Computed properties of La2AuAl6Ge4 (R-3m)

The starting structure is a guess, made by putting other elements into another crystal's structure, and relaxing or resizing it with learned potentials.

Our DFT code relaxed the cell in r2SCAN, with our DFT code's soft PAW datasets, plane waves to 500 eV, Gaussian smearing of 0.1 eV. That geometry also served for GAM (VASP). A copy was also relaxed with PBEsol (our DFT code) and the machine-learned potential PET-OMAD-S.

Computing times, on virtual CPUs of a shared AMD EPYC server
Method | k-points | One run
r2SCAN (our DFT code) | 9×9×9 | 2 min on 2 CPUs
r2SCAN (VASP) | 9×9×9 | not given
PBEsol (our DFT code) | 9×9×9 | 86 s on 2 CPUs
GAM (VASP) | 9×9×9 | not given
r2SCAN+SOC (our DFT code) | 9×9×9 | 2.5 min on 6 CPUs
PET-OMAD-S | n/a | under 1 s on 1 CPU
One run is the wall time to compute the 13-atom cell from scratch, at fixed geometry with those k-points, plus any analysis of its bands, orbitals and charges, which differs between methods.

GAM is a nonseparable gradient functional of the Minnesota family, made for molecules, including those with transition metals. The density of states is a broadened average over interpolated bands, and can be 20% or more from the value at the Fermi level itself.

{"space_group": "R-3m (No. 166, hexagonal axes)", "abc_angstrom": [4.26, 4.26, 53.223], "angles": [90, 90, 120], "sites": [["Al", "6c", 0, 0, 0.0484], ["Al", "6c", 0, 0, 0.1845], ["Al", "6c", 0, 0, 0.3189], ["Ge", "6c", 0, 0, 0.1363], ["Ge", "6c", 0, 0, 0.2693], ["La", "6c", 0, 0, 0.4329], ["Au", "3a", 0, 0, 0]]}

At 0 K, PBEsol finds no imaginary vibration at the zone centre.

Property | r2SCAN | PBEsol | PET-OMAD-S | GAM
Formation energy (eV/atom) | −0.550 | −0.493 | −0.484 | n/a
Volume per atom (Å³) | 21.44 | 21.05 | 21.02 | n/a
Bulk modulus (GPa) | n/a | 82 | 76 | n/a
Density of states within 0.4 eV of E_F (states/eV per atom) | 0.27 | 0.30 | n/a | 0.47
Shear modulus (GPa) | n/a | 45 | 29 | n/a
Debye temperature from elasticity (K) | n/a | 339 | 274 | n/a

It has no band gap in r2SCAN.